Relaxed crystal structures

K2Te2 (P63/mmc), relaxed in r2SCAN+rVV10:
{"group": "P6_3/mmc", "cell": {"a": 5.557, "c": 12.15}, "sites": [["K", "2a", 0, 0, 0], ["K", "2c", "1/3", "2/3", 0.25], ["Te", "4f", "1/3", "2/3", 0.6342]]}

KYTe2 (P63/mmc), relaxed in r2SCAN+rVV10:
{"group": "P6_3/mmc", "cell": {"a": 4.452, "c": 16.354}, "sites": [["K", "2d", "1/3", "2/3", 0.75], ["Y", "2a", 0, 0, 0], ["Te", "4f", "1/3", "2/3", 0.1054]]}

KScTe2 (P63/mmc), relaxed in r2SCAN+rVV10:
{"group": "P6_3/mmc", "cell": {"a": 4.269, "c": 16.227}, "sites": [["K", "2d", "1/3", "2/3", 0.75], ["Sc", "2a", 0, 0, 0], ["Te", "4f", "1/3", "2/3", 0.0999]]}

KYS2 (P63/mmc), relaxed in r2SCAN+rVV10:
{"group": "P6_3/mmc", "cell": {"a": 4.016, "c": 14.617}, "sites": [["K", "2d", "1/3", "2/3", 0.75], ["Y", "2a", 0, 0, 0], ["S", "4f", "1/3", "2/3", 0.1019]]}

KLuTe2 (P63/mmc), relaxed in r2SCAN+rVV10:
{"group": "P6_3/mmc", "cell": {"a": 4.375, "c": 16.314}, "sites": [["K", "2d", "1/3", "2/3", 0.75], ["Lu", "2a", 0, 0, 0], ["Te", "4f", "1/3", "2/3", 0.1033]]}

KLuTe2 (P63/mmc), relaxed in r2SCAN+rVV10:
{"group": "P6_3/mmc", "cell": {"a": 4.353, "c": 16.639}, "sites": [["K", "2b", 0, 0, 0.25], ["Lu", "2a", 0, 0, 0], ["Te", "4f", "1/3", "2/3", 0.1025]]}

KTaN2 (P63/mmc), relaxed in r2SCAN:
{"group": "P6_3/mmc", "cell": {"a": 3.153, "c": 12.693}, "sites": [["K", "2d", "1/3", "2/3", 0.75], ["Ta", "2a", 0, 0, 0], ["N", "4f", "1/3", "2/3", 0.0847]]}

K2LuTe2Cl (P63/mmc), relaxed in r2SCAN+rVV10:
{"group": "P6_3/mmc", "cell": {"a": 4.37, "c": 23.728}, "sites": [["K", "4f", "1/3", "2/3", 0.6713], ["Lu", "2a", 0, 0, 0], ["Te", "4f", "1/3", "2/3", 0.0711], ["Cl", "2b", 0, 0, 0.25]]}

KLuPo2 (P63/mmc), relaxed in r2SCAN+rVV10:
{"group": "P6_3/mmc", "cell": {"a": 4.477, "c": 16.715}, "sites": [["K", "2d", "1/3", "2/3", 0.75], ["Lu", "2a", 0, 0, 0], ["Po", "4f", "1/3", "2/3", 0.1044]]}

K2ScTe2F (P63/mmc), relaxed in r2SCAN+rVV10:
{"group": "P6_3/mmc", "cell": {"a": 4.141, "c": 22.667}, "sites": [["K", "4f", "1/3", "2/3", 0.6823], ["Sc", "2a", 0, 0, 0], ["Te", "4f", "1/3", "2/3", 0.0737], ["F", "2b", 0, 0, 0.25]]}

K2LuTe2Cl (P63/mmc), relaxed in r2SCAN+rVV10:
{"group": "P6_3/mmc", "cell": {"a": 4.348, "c": 24.102}, "sites": [["K", "4f", "1/3", "2/3", 0.6706], ["Lu", "2a", 0, 0, 0], ["Te", "4f", "1/3", "2/3", 0.0703], ["Cl", "2c", "1/3", "2/3", 0.25]]}

KTlTe (P63/mmc), relaxed in r2SCAN:
{"group": "P6_3/mmc", "cell": {"a": 5.753, "c": 7.476}, "sites": [["K", "2a", 0, 0, 0], ["Tl", "2d", "1/3", "2/3", 0.75], ["Te", "2c", "1/3", "2/3", 0.25]]}

KTlS (P63/mmc), relaxed in r2SCAN:
{"group": "P6_3/mmc", "cell": {"a": 5.272, "c": 7.09}, "sites": [["K", "2a", 0, 0, 0], ["Tl", "2d", "1/3", "2/3", 0.75], ["S", "2c", "1/3", "2/3", 0.25]]}
